Relaxed structures: P-6m2 WN(10-10) on I41/a NbO2(100)

10 cells of WN(10-10) on 1 of NbO2(100), with [0001] along [001]; the film is strained by +3.6% and −3.8% in the plane and +0.2% along its normal. The learned potential PET-MAD placed the film on the substrate, for up to three pairs of terminations. DFT then relaxed up to 6 Å on each side of the interface, with the rest of the substrate held and the rest of the film rigid, and the same atoms of each slab alone.

The interface (50 N, 64 Nb, 128 O and 50 W atoms), relaxed in r2SCAN+rVV10:
292
Lattice="5.9858 0 0 0 13.6852 0 0 0 51.2" pbc="T T F"
O 5.246 5.159 6.528
O 5.226 12.002 6.528
O 2.233 5.157 6.564
O 2.253 11.996 6.564
O 0.7 0.311 7.587
O 0.696 3.177 7.618
O 3.791 7.154 7.589
O 3.791 10.02 7.619
O 3.783 0.438 7.685
O 3.759 3.042 7.718
Nb 3.761 5 7.687
Nb 0.733 5.329 7.747
O 0.705 7.281 7.686
O 0.723 9.885 7.72
Nb 0.722 11.843 7.686
Nb 3.751 12.172 7.748
Nb 2.052 1.737 8.025
Nb 2.44 8.581 8.021
Nb 5.388 1.738 8.198
Nb 5.089 8.579 8.203
O 5.229 5.137 9.148
O 5.244 11.978 9.148
O 2.248 5.172 9.163
O 2.238 12.019 9.162
O 2.506 1.6 9.82
O 1.983 8.455 9.818
O 5.174 1.679 10.008
O 5.3 8.516 10.013
Nb 0.946 1.758 11.236
O 3.784 3.545 11.238
O 0.76 3.716 11.195
Nb 2.452 5.073 11.209
O 0.725 6.392 11.246
O 3.836 6.625 11.247
Nb 3.54 8.605 11.234
O 0.708 10.391 11.239
O 3.723 10.561 11.193
Nb 2.036 11.924 11.209
O 3.765 13.233 11.246
O 0.636 13.468 11.247
Nb 3.626 1.474 11.423
Nb 5.11 5.058 11.42
Nb 0.864 8.317 11.421
Nb 5.362 11.897 11.421
O 5.222 1.717 12.649
O 5.253 8.56 12.649
O 2.31 1.705 12.837
O 2.179 8.548 12.837
O 2.179 5.137 13.175
O 2.31 11.98 13.175
O 5.253 5.126 13.363
O 5.222 11.968 13.363
Nb 5.391 1.716 14.568
Nb 5.084 8.559 14.568
O 0.683 0.169 14.711
O 3.756 0.357 14.723
O 3.749 3.09 14.72
O 0.698 3.247 14.715
Nb 3.562 5.001 14.717
Nb 0.902 5.28 14.722
O 3.807 7.011 14.711
O 0.733 7.2 14.723
O 0.74 9.933 14.72
O 3.792 10.089 14.715
Nb 0.927 11.843 14.717
Nb 3.587 12.123 14.722
Nb 2.066 1.711 14.848
Nb 2.424 8.554 14.848
O 5.246 5.128 16.096
O 5.229 11.971 16.096
O 2.194 5.133 16.252
O 2.295 11.976 16.252
O 5.187 1.71 16.602
O 5.288 8.552 16.602
O 2.253 1.714 16.758
O 2.236 8.557 16.758
Nb 5.059 5.131 18.006
Nb 5.416 11.974 18.006
Nb 3.895 1.562 18.132
Nb 0.569 1.842 18.137
O 3.69 3.596 18.139
O 0.756 3.753 18.134
O 0.763 6.486 18.131
O 3.676 6.674 18.143
Nb 0.595 8.405 18.132
Nb 3.92 8.685 18.137
O 0.799 10.439 18.139
O 3.733 10.595 18.134
O 3.726 13.328 18.131
O 0.814 13.516 18.143
Nb 2.398 5.126 18.286
Nb 2.091 11.969 18.286
O 2.26 1.717 19.492
O 2.229 8.56 19.492
O 5.172 1.705 19.68
O 5.303 8.548 19.68
O 5.303 5.137 20.017
O 5.172 11.98 20.017
O 2.229 5.126 20.205
O 2.26 11.968 20.205
Nb 2.091 1.716 21.411
Nb 2.398 8.559 21.411
O 0.814 0.169 21.554
O 3.726 0.357 21.565
O 3.733 3.09 21.563
O 0.799 3.247 21.558
Nb 3.92 5.001 21.56
Nb 0.595 5.28 21.565
O 3.676 7.011 21.554
O 0.763 7.2 21.565
O 0.756 9.933 21.563
O 3.69 10.089 21.558
Nb 0.569 11.843 21.56
Nb 3.895 12.123 21.565
Nb 5.416 1.711 21.69
Nb 5.059 8.554 21.69
O 2.236 5.128 22.938
O 2.253 11.971 22.938
O 5.288 5.133 23.095
O 5.187 11.976 23.095
O 2.295 1.71 23.444
O 2.194 8.552 23.444
O 5.229 1.714 23.601
O 5.246 8.557 23.601
Nb 2.424 5.131 24.849
Nb 2.066 11.974 24.849
Nb 3.587 1.562 24.975
Nb 0.927 1.842 24.98
O 3.792 3.596 24.982
O 0.74 3.753 24.977
O 0.733 6.486 24.974
O 3.807 6.674 24.986
Nb 0.902 8.405 24.975
Nb 3.562 8.685 24.98
O 0.698 10.439 24.982
O 3.749 10.595 24.977
O 3.756 13.328 24.974
O 0.683 13.516 24.986
Nb 5.084 5.126 25.129
Nb 5.391 11.969 25.129
O 5.222 1.717 26.334
O 5.253 8.56 26.334
O 2.31 1.705 26.522
O 2.179 8.548 26.522
O 2.179 5.137 26.86
O 2.31 11.98 26.86
O 5.253 5.126 27.048
O 5.222 11.968 27.048
Nb 5.338 1.718 28.232
O 0.691 0.199 28.297
Nb 5.112 8.552 28.305
Nb 1.999 1.741 28.428
O 0.658 3.238 28.395
Nb 3.537 5.012 28.397
Nb 0.923 5.29 28.426
O 3.835 7.004 28.362
O 0.721 7.196 28.392
O 0.779 9.893 28.362
O 3.767 10.079 28.436
Nb 0.91 11.819 28.412
Nb 3.592 12.073 28.438
O 3.712 3.058 28.455
Nb 2.431 8.522 28.501
O 3.733 0.434 28.796
O 5.224 5.021 29.682
O 5.27 11.99 29.694
O 2.241 5.205 29.946
O 2.224 12.099 29.884
O 2.09 1.706 30.43
O 5.42 1.735 30.396
O 2.232 8.291 30.431
O 5.258 8.469 30.385
O 0.85 10.452 31.04
O 3.683 10.51 31.144
Nb 3.789 1.118 31.235
Nb 5.085 4.99 31.539
O 3.893 6.513 31.645
Nb 5.35 11.538 31.643
O 0.76 3.841 31.735
O 0.565 6.45 31.675
O 3.777 13.005 31.714
O 3.648 3.826 31.751
O 0.717 12.946 31.847
Nb 0.72 8.415 31.854
Nb 3.769 8.505 31.867
Nb 0.781 1.948 32.049
Nb 2.211 11.55 32.056
Nb 2.234 5.388 32.26
O 2.483 1.425 32.736
O 5.054 1.454 32.736
O 5.275 9.678 32.703
O 2.223 9.561 32.779
N 0.808 2.795 34.118
N 0.889 5.492 34.067
N 3.627 5.521 34.068
N 0.726 8.155 34.084
N 3.761 8.237 34.134
N 0.855 11.173 34.052
N 3.72 11.129 34.154
N 0.829 0.142 34.338
N 3.823 0.022 34.43
N 3.808 2.888 34.376
W 5.375 9.711 34.746
W 2.47 1.44 34.831
W 2.227 6.908 34.832
W 2.286 9.656 34.825
W 5.377 1.433 34.872
W 5.262 4.139 34.88
W 2.255 4.176 34.926
W 5.226 6.936 34.877
W 5.307 12.423 34.876
W 2.241 12.416 34.964
N 0.699 4.201 36.522
N 0.689 6.907 36.499
N 0.622 9.662 36.457
N 3.475 6.936 36.565
N 3.4 9.639 36.591
N 0.625 12.405 36.608
N 0.437 1.502 36.661
N 3.47 1.469 36.663
N 3.503 4.223 36.652
N 3.431 12.344 36.69
W 5.154 5.569 37.25
W 4.989 8.304 37.192
W 4.985 11.008 37.246
W 2.107 0.086 37.416
W 5.108 0.067 37.37
W 2.003 2.792 37.372
W 4.985 2.85 37.371
W 2.124 5.556 37.394
W 2.009 8.302 37.359
W 1.999 11.009 37.388
N 0.632 0.079 39.003
N 3.625 0.079 39.003
N 0.632 2.816 39.003
N 3.625 2.816 39.003
N 0.632 5.553 39.003
N 3.625 5.553 39.003
N 0.632 8.29 39.003
N 3.625 8.29 39.003
N 0.632 11.027 39.003
N 3.625 11.027 39.003
W 2.13 1.449 39.834
W 5.123 1.449 39.834
W 2.13 4.186 39.834
W 5.123 4.186 39.834
W 2.13 6.923 39.834
W 5.123 6.923 39.834
W 2.13 9.66 39.834
W 5.123 9.66 39.834
W 2.13 12.397 39.834
W 5.123 12.397 39.834
N 0.641 1.447 41.458
N 3.634 1.447 41.458
N 0.641 4.184 41.458
N 3.634 4.184 41.458
N 0.641 6.921 41.458
N 3.634 6.921 41.458
N 0.641 9.658 41.458
N 3.634 9.658 41.458
N 0.641 12.395 41.458
N 3.634 12.395 41.458
W 2.142 0.077 42.31
W 5.135 0.077 42.31
W 2.142 2.815 42.31
W 5.135 2.815 42.31
W 2.142 5.552 42.31
W 5.135 5.552 42.31
W 2.142 8.289 42.31
W 5.135 8.289 42.31
W 2.142 11.026 42.31
W 5.135 11.026 42.31
N 0.634 0.077 43.962
N 3.627 0.077 43.962
N 0.634 2.814 43.962
N 3.627 2.814 43.962
N 0.634 5.551 43.962
N 3.627 5.551 43.962
N 0.634 8.288 43.962
N 3.627 8.288 43.962
N 0.634 11.025 43.962
N 3.627 11.025 43.962
W 2.126 1.445 44.68
W 5.119 1.445 44.68
W 2.126 4.182 44.68
W 5.119 4.182 44.68
W 2.126 6.919 44.68
W 5.119 6.919 44.68
W 2.126 9.656 44.68
W 5.119 9.656 44.68
W 2.126 12.393 44.68
W 5.119 12.393 44.68

The slab of I41/a NbO2(100) alone (64 Nb and 128 O atoms), relaxed in r2SCAN+rVV10:
192
Lattice="5.9858 0 0 0 13.6852 0 0 0 40.32" pbc="T T F"
O 5.246 5.159 6.84
O 5.226 12.002 6.839
O 2.233 5.157 6.875
O 2.253 11.996 6.875
O 0.7 0.311 7.899
O 0.696 3.177 7.93
O 3.791 7.154 7.9
O 3.791 10.02 7.931
O 3.783 0.438 7.997
O 3.759 3.042 8.029
Nb 3.761 5 7.999
O 0.705 7.281 7.997
O 0.723 9.885 8.031
Nb 0.722 11.843 7.998
Nb 0.733 5.329 8.058
Nb 3.751 12.172 8.06
Nb 2.052 1.737 8.337
Nb 2.44 8.581 8.333
Nb 5.388 1.738 8.509
Nb 5.089 8.579 8.515
O 5.229 5.137 9.459
O 2.248 5.172 9.474
O 2.238 12.019 9.474
O 5.244 11.978 9.459
O 2.506 1.6 10.132
O 1.983 8.455 10.129
O 5.174 1.679 10.319
O 5.3 8.516 10.324
Nb 0.946 1.758 11.548
O 3.784 3.545 11.549
O 0.76 3.716 11.506
Nb 2.452 5.073 11.52
Nb 3.54 8.605 11.545
O 0.708 10.391 11.55
O 3.723 10.561 11.504
Nb 2.036 11.924 11.52
O 0.725 6.392 11.557
O 3.836 6.625 11.559
O 3.765 13.233 11.558
O 0.636 13.468 11.559
Nb 3.626 1.474 11.734
Nb 5.11 5.058 11.732
Nb 0.864 8.317 11.732
Nb 5.362 11.897 11.732
O 5.222 1.717 12.96
O 5.253 8.56 12.96
O 2.31 1.705 13.148
O 2.179 8.548 13.148
O 2.179 5.137 13.486
O 2.31 11.98 13.486
O 5.253 5.126 13.674
O 5.222 11.968 13.674
Nb 5.391 1.716 14.879
Nb 5.084 8.559 14.879
O 0.683 0.169 15.022
O 3.756 0.357 15.034
O 3.749 3.09 15.031
O 0.698 3.247 15.027
Nb 3.562 5.001 15.029
Nb 0.902 5.28 15.033
O 3.807 7.011 15.022
O 0.733 7.2 15.034
O 0.74 9.933 15.031
O 3.792 10.089 15.027
Nb 0.927 11.843 15.029
Nb 3.587 12.123 15.033
Nb 2.066 1.711 15.159
Nb 2.424 8.554 15.159
O 5.246 5.128 16.407
O 5.229 11.971 16.407
O 2.194 5.133 16.564
O 2.295 11.976 16.564
O 5.187 1.71 16.913
O 5.288 8.552 16.913
O 2.253 1.714 17.07
O 2.236 8.557 17.07
Nb 5.059 5.131 18.318
Nb 5.416 11.974 18.318
Nb 3.895 1.562 18.444
Nb 0.569 1.842 18.448
O 0.756 3.753 18.445
O 0.763 6.486 18.443
Nb 0.595 8.405 18.444
Nb 3.92 8.685 18.448
O 3.733 10.595 18.445
O 3.726 13.328 18.443
O 3.69 3.596 18.45
O 3.676 6.674 18.455
O 0.799 10.439 18.45
O 0.814 13.516 18.455
Nb 2.398 5.126 18.598
Nb 2.091 11.969 18.598
O 2.26 1.717 19.803
O 2.229 8.56 19.803
O 5.172 1.705 19.991
O 5.303 8.548 19.991
O 5.303 5.137 20.329
O 5.172 11.98 20.329
O 2.229 5.126 20.517
O 2.26 11.968 20.517
Nb 2.091 1.716 21.722
Nb 2.398 8.559 21.722
O 0.814 0.169 21.865
O 3.726 0.357 21.877
O 3.733 3.09 21.874
O 0.799 3.247 21.869
Nb 3.92 5.001 21.871
Nb 0.595 5.28 21.876
O 3.676 7.011 21.865
O 0.763 7.2 21.877
O 0.756 9.933 21.874
O 3.69 10.089 21.869
Nb 0.569 11.843 21.871
Nb 3.895 12.123 21.876
Nb 5.416 1.711 22.002
Nb 5.059 8.554 22.002
O 2.236 5.128 23.25
O 2.253 11.971 23.25
O 5.288 5.133 23.407
O 5.187 11.976 23.407
O 2.295 1.71 23.756
O 2.194 8.552 23.756
O 5.229 1.714 23.913
O 5.246 8.557 23.913
Nb 2.424 5.131 25.16
Nb 2.066 11.974 25.16
Nb 3.587 1.562 25.286
Nb 0.927 1.842 25.291
O 3.792 3.596 25.293
O 0.74 3.753 25.288
O 0.733 6.486 25.285
O 3.807 6.674 25.297
Nb 0.902 8.405 25.286
Nb 3.562 8.685 25.291
O 0.698 10.439 25.293
O 3.749 10.595 25.288
O 3.756 13.328 25.285
O 0.683 13.516 25.297
Nb 5.084 5.126 25.44
Nb 5.391 11.969 25.44
O 5.222 1.717 26.645
O 5.253 8.56 26.645
O 2.31 1.705 26.834
O 2.179 8.548 26.834
O 2.179 5.137 27.171
O 2.31 11.98 27.171
O 5.253 5.126 27.359
O 5.222 11.968 27.359
Nb 5.357 1.727 28.616
Nb 5.118 8.57 28.616
O 0.655 0.179 28.743
Nb 3.568 5.034 28.655
Nb 0.897 5.274 28.685
O 3.836 7.02 28.742
Nb 0.921 11.877 28.654
Nb 3.592 12.117 28.685
O 3.755 0.37 28.793
Nb 2.056 1.727 28.819
O 3.736 3.086 28.785
O 0.672 3.261 28.802
O 0.732 7.213 28.792
Nb 2.433 8.568 28.819
O 0.754 9.928 28.786
O 3.815 10.103 28.803
O 5.213 5.145 30.082
O 5.262 11.987 30.081
O 2.247 5.159 30.233
O 2.241 12.003 30.233
O 2.209 1.675 30.845
O 2.28 8.514 30.845
O 5.239 1.694 30.868
O 5.235 8.534 30.868
Nb 5.104 5.118 31.908
Nb 5.371 11.961 31.908
Nb 2.403 5.117 32.099
Nb 2.086 11.96 32.098
Nb 3.741 1.55 32.258
O 3.761 3.658 32.345
O 0.74 3.826 32.342
Nb 0.749 8.392 32.259
O 0.728 10.499 32.342
O 3.749 10.668 32.34
Nb 0.713 1.833 32.364
O 0.738 6.404 32.358
O 3.765 6.572 32.394
Nb 3.777 8.676 32.363
O 3.751 13.248 32.356
O 0.724 13.417 32.391
O 2.254 1.71 33.458
O 5.202 1.7 33.488
O 5.272 8.543 33.488
O 2.236 8.553 33.458

The strained slab of P-6m2 WN(10-10) alone (50 N and 50 W atoms), relaxed in r2SCAN+rVV10:
100
Lattice="5.9858 0 0 0 13.6852 0 0 0 24" pbc="T T F"
N 0.699 0.039 6.755
N 3.692 0.039 6.755
N 0.699 2.776 6.755
N 3.692 2.776 6.755
N 0.699 5.513 6.755
N 3.692 5.513 6.755
N 0.699 8.25 6.755
N 3.692 8.25 6.755
N 0.699 10.987 6.755
N 3.692 10.987 6.755
W 2.196 1.408 7.468
W 5.189 1.408 7.468
W 2.196 4.145 7.468
W 5.189 4.145 7.468
W 2.196 6.882 7.468
W 5.189 6.882 7.468
W 2.196 9.619 7.468
W 5.189 9.619 7.468
W 2.196 12.356 7.468
W 5.189 12.356 7.468
N 0.701 1.407 9.13
N 3.693 1.407 9.13
N 0.701 4.144 9.13
N 3.693 4.144 9.13
N 0.701 6.881 9.13
N 3.693 6.881 9.13
N 0.701 9.618 9.13
N 3.693 9.618 9.13
N 0.701 12.356 9.13
N 3.693 12.356 9.13
W 2.197 0.039 9.89
W 5.19 0.039 9.89
W 2.197 2.776 9.89
W 5.19 2.776 9.89
W 2.197 5.513 9.89
W 5.19 5.513 9.89
W 2.197 8.25 9.89
W 5.19 8.25 9.89
W 2.197 10.987 9.89
W 5.19 10.987 9.89
N 0.696 0.039 11.549
N 3.689 0.039 11.549
N 0.696 2.776 11.549
N 3.689 2.776 11.549
N 0.696 5.513 11.549
N 3.689 5.513 11.549
N 0.696 8.25 11.549
N 3.689 8.25 11.549
N 0.696 10.987 11.549
N 3.689 10.987 11.549
W 2.194 1.408 12.381
W 5.187 1.408 12.381
W 2.194 4.145 12.381
W 5.187 4.145 12.381
W 2.194 6.883 12.381
W 5.187 6.883 12.381
W 2.194 9.619 12.381
W 5.187 9.619 12.381
W 2.194 12.357 12.381
W 5.187 12.357 12.381
N 0.705 1.406 14.005
N 3.698 1.406 14.005
N 0.705 4.143 14.005
N 3.698 4.143 14.005
N 0.705 6.88 14.005
N 3.698 6.88 14.005
N 0.705 9.617 14.005
N 3.698 9.617 14.005
N 0.705 12.354 14.005
N 3.698 12.354 14.005
W 2.206 0.037 14.856
W 5.199 0.037 14.856
W 2.206 2.774 14.856
W 5.199 2.774 14.856
W 2.206 5.511 14.856
W 5.199 5.511 14.856
W 2.206 8.248 14.856
W 5.199 8.248 14.856
W 2.206 10.985 14.856
W 5.199 10.985 14.856
N 0.698 0.036 16.509
N 3.691 0.036 16.509
N 0.698 2.773 16.509
N 3.691 2.773 16.509
N 0.698 5.511 16.509
N 3.691 5.511 16.509
N 0.698 8.248 16.509
N 3.691 8.248 16.509
N 0.698 10.985 16.509
N 3.691 10.985 16.509
W 2.191 1.404 17.227
W 5.183 1.404 17.227
W 2.191 4.141 17.227
W 5.183 4.141 17.227
W 2.191 6.878 17.227
W 5.183 6.878 17.227
W 2.191 9.615 17.227
W 5.183 9.615 17.227
W 2.191 12.352 17.227
W 5.183 12.352 17.227

The interface (50 N, 64 Nb, 128 O and 50 W atoms), relaxed in r2SCAN+rVV10:
292
Lattice="5.9858 0 0 0 13.6852 0 0 0 51.84" pbc="T T F"
O 2.247 1.688 6.727
O 5.225 1.68 6.702
O 2.239 8.528 6.728
O 5.245 8.522 6.701
O 3.688 3.659 7.817
O 3.689 6.521 7.771
O 0.803 10.501 7.816
O 0.797 13.363 7.767
Nb 3.747 1.511 7.914
Nb 0.73 1.835 7.859
O 0.775 3.794 7.912
O 0.794 6.401 7.867
Nb 0.737 8.352 7.912
Nb 3.754 8.677 7.862
O 3.709 10.637 7.908
O 3.689 13.244 7.87
Nb 5.046 5.095 8.222
Nb 5.429 11.939 8.213
Nb 2.394 5.099 8.391
Nb 2.096 11.942 8.394
O 2.241 1.684 9.33
O 5.243 1.673 9.316
O 2.243 8.525 9.33
O 5.228 8.515 9.316
O 5.508 5.253 10.007
O 4.971 12.094 10.002
O 2.179 5.16 10.206
O 2.309 12 10.208
O 0.789 0.217 11.393
O 3.704 0.452 11.423
Nb 2.046 1.789 11.367
O 3.749 3.117 11.353
O 0.727 3.298 11.419
Nb 3.945 5.079 11.417
O 3.696 7.058 11.395
O 0.78 7.298 11.427
Nb 2.44 8.63 11.365
O 0.732 9.96 11.352
O 3.75 10.142 11.418
Nb 0.543 11.921 11.418
Nb 5.366 1.757 11.588
Nb 0.636 5.369 11.618
Nb 5.105 8.603 11.589
Nb 3.858 12.209 11.613
O 2.236 5.128 12.852
O 2.253 11.971 12.852
O 5.288 5.133 13.009
O 5.187 11.976 13.009
O 2.295 1.71 13.358
O 2.194 8.552 13.358
O 5.229 1.714 13.515
O 5.246 8.557 13.515
Nb 2.424 5.131 14.763
Nb 2.066 11.974 14.763
Nb 3.587 1.562 14.888
Nb 0.927 1.842 14.893
O 3.792 3.596 14.895
O 0.74 3.753 14.89
O 0.733 6.486 14.888
O 3.807 6.674 14.899
Nb 0.902 8.405 14.888
Nb 3.562 8.685 14.893
O 0.698 10.439 14.895
O 3.749 10.595 14.89
O 3.756 13.328 14.888
O 0.683 13.516 14.899
Nb 5.084 5.126 15.043
Nb 5.391 11.969 15.043
O 5.222 1.717 16.248
O 5.253 8.56 16.248
O 2.31 1.705 16.436
O 2.179 8.548 16.436
O 2.179 5.137 16.774
O 2.31 11.98 16.774
O 5.253 5.126 16.962
O 5.222 11.968 16.962
Nb 5.391 1.716 18.167
Nb 5.084 8.559 18.167
O 0.683 0.169 18.31
O 3.756 0.357 18.322
O 3.749 3.09 18.319
O 0.698 3.247 18.314
Nb 3.562 5.001 18.316
Nb 0.902 5.28 18.321
O 3.807 7.011 18.31
O 0.733 7.2 18.322
O 0.74 9.933 18.319
O 3.792 10.089 18.314
Nb 0.927 11.843 18.316
Nb 3.587 12.123 18.321
Nb 2.066 1.711 18.447
Nb 2.424 8.554 18.447
O 5.246 5.128 19.695
O 5.229 11.971 19.695
O 2.194 5.133 19.851
O 2.295 11.976 19.851
O 5.187 1.71 20.201
O 5.288 8.552 20.201
O 2.253 1.714 20.357
O 2.236 8.557 20.357
Nb 5.059 5.131 21.605
Nb 5.416 11.974 21.605
Nb 3.895 1.562 21.731
Nb 0.569 1.842 21.736
O 3.69 3.596 21.738
O 0.756 3.753 21.733
O 0.763 6.486 21.73
O 3.676 6.674 21.742
Nb 0.595 8.405 21.731
Nb 3.92 8.685 21.736
O 0.799 10.439 21.738
O 3.733 10.595 21.733
O 3.726 13.328 21.73
O 0.814 13.516 21.742
Nb 2.398 5.126 21.885
Nb 2.091 11.969 21.885
O 2.26 1.717 23.09
O 2.229 8.56 23.09
O 5.172 1.705 23.278
O 5.303 8.548 23.278
O 5.303 5.137 23.616
O 5.172 11.98 23.616
O 2.229 5.126 23.804
O 2.26 11.968 23.804
Nb 2.091 1.716 25.009
Nb 2.398 8.559 25.009
O 0.814 0.169 25.152
O 3.726 0.357 25.164
O 3.733 3.09 25.162
O 0.799 3.247 25.157
Nb 3.92 5.001 25.159
Nb 0.595 5.28 25.164
O 3.676 7.011 25.152
O 0.763 7.2 25.164
O 0.756 9.933 25.162
O 3.69 10.089 25.157
Nb 0.569 11.843 25.159
Nb 3.895 12.123 25.164
Nb 5.416 1.711 25.289
Nb 5.059 8.554 25.289
O 2.236 5.128 26.537
O 2.253 11.971 26.537
O 5.288 5.133 26.694
O 5.187 11.976 26.694
O 2.295 1.71 27.043
O 2.194 8.552 27.043
O 5.229 1.714 27.2
O 5.246 8.557 27.2
Nb 2.333 5.107 28.422
O 3.686 6.64 28.518
Nb 3.54 8.73 28.541
Nb 2.076 11.989 28.527
Nb 3.565 1.565 28.637
Nb 0.957 1.831 28.617
Nb 5.006 5.141 28.617
Nb 0.935 8.461 28.584
O 0.665 10.384 28.561
O 3.766 10.625 28.584
O 3.753 13.365 28.551
O 0.69 13.572 28.554
O 3.757 3.617 28.652
O 0.687 3.812 28.692
Nb 5.425 11.995 28.668
O 0.739 6.43 28.818
O 5.163 8.338 29.785
O 5.292 1.749 30.011
O 2.266 8.618 30.073
O 2.232 1.717 30.193
O 2.414 5.179 30.635
O 2.455 12.086 30.554
O 4.995 12.177 30.596
O 5.053 5.216 30.666
O 0.585 9.941 31.496
Nb 0.725 11.962 31.491
Nb 0.773 5.51 31.554
Nb 5.076 8.565 31.607
O 3.846 10.037 31.671
O 0.739 0.198 31.918
Nb 5.518 1.806 31.879
O 0.747 7.459 31.907
O 3.849 0.441 32.012
O 3.821 3.067 31.997
O 0.782 3.342 31.956
O 3.578 7.566 32.129
Nb 3.711 12.229 32.184
Nb 3.694 4.912 32.304
Nb 2.207 9.132 32.431
Nb 2.192 1.721 32.476
O 2.106 11.292 32.932
O 5.321 5.557 33.032
O 5.32 11.548 32.969
O 2.023 5.522 33.056
N 0.742 1.597 34.293
N 3.5 1.624 34.348
N 3.503 9.666 34.327
N 3.648 4.268 34.431
N 0.711 9.691 34.422
N 3.612 12.624 34.383
N 0.616 4.214 34.684
N 3.602 6.978 34.67
N 0.593 7.09 34.697
N 0.696 12.6 34.665
W 5.026 11.117 34.97
W 1.957 5.673 35.133
W 2.084 11.179 35.106
W 2.172 0.245 35.176
W 5.165 0.16 35.172
W 2.151 2.939 35.206
W 5.146 2.962 35.175
W 5.032 5.688 35.153
W 5.106 8.408 35.161
W 2.178 8.38 35.256
N 3.747 0.202 36.81
N 3.748 2.924 36.81
N 3.797 11.139 36.75
N 1 0.224 36.949
N 3.794 8.408 36.882
N 1.06 11.152 36.92
N 0.974 2.899 36.966
N 4.035 5.615 36.963
N 0.939 5.662 36.956
N 1.005 8.455 36.987
W 5.318 1.547 37.526
W 5.427 9.81 37.513
W 5.396 12.493 37.477
W 2.365 1.58 37.717
W 5.442 4.249 37.675
W 2.438 4.341 37.656
W 2.345 7.028 37.709
W 5.335 7.071 37.658
W 2.435 9.79 37.696
W 2.407 12.513 37.687
N 0.828 1.57 39.301
N 3.821 1.57 39.301
N 0.828 4.307 39.301
N 3.821 4.307 39.301
N 0.828 7.044 39.301
N 3.821 7.044 39.301
N 0.828 9.781 39.301
N 3.821 9.781 39.301
N 0.828 12.518 39.301
N 3.821 12.518 39.301
W 2.325 0.203 40.133
W 5.318 0.203 40.133
W 2.325 2.94 40.133
W 5.318 2.94 40.133
W 2.325 5.677 40.133
W 5.318 5.677 40.133
W 2.325 8.414 40.133
W 5.318 8.414 40.133
W 2.325 11.151 40.133
W 5.318 11.151 40.133
N 0.836 0.201 41.757
N 3.829 0.201 41.757
N 0.836 2.938 41.757
N 3.829 2.938 41.757
N 0.836 5.675 41.757
N 3.829 5.675 41.757
N 0.836 8.412 41.757
N 3.829 8.412 41.757
N 0.836 11.149 41.757
N 3.829 11.149 41.757
W 2.337 1.569 42.608
W 5.33 1.569 42.608
W 2.337 4.306 42.608
W 5.33 4.306 42.608
W 2.337 7.043 42.608
W 5.33 7.043 42.608
W 2.337 9.78 42.608
W 5.33 9.78 42.608
W 2.337 12.517 42.608
W 5.33 12.517 42.608
N 0.83 1.568 44.261
N 3.823 1.568 44.261
N 0.83 4.305 44.261
N 3.823 4.305 44.261
N 0.83 7.042 44.261
N 3.823 7.042 44.261
N 0.83 9.779 44.261
N 3.823 9.779 44.261
N 0.83 12.516 44.261
N 3.823 12.516 44.261
W 2.322 0.199 44.978
W 5.315 0.199 44.978
W 2.322 2.936 44.978
W 5.315 2.936 44.978
W 2.322 5.673 44.978
W 5.315 5.673 44.978
W 2.322 8.41 44.978
W 5.315 8.41 44.978
W 2.322 11.147 44.978
W 5.315 11.147 44.978
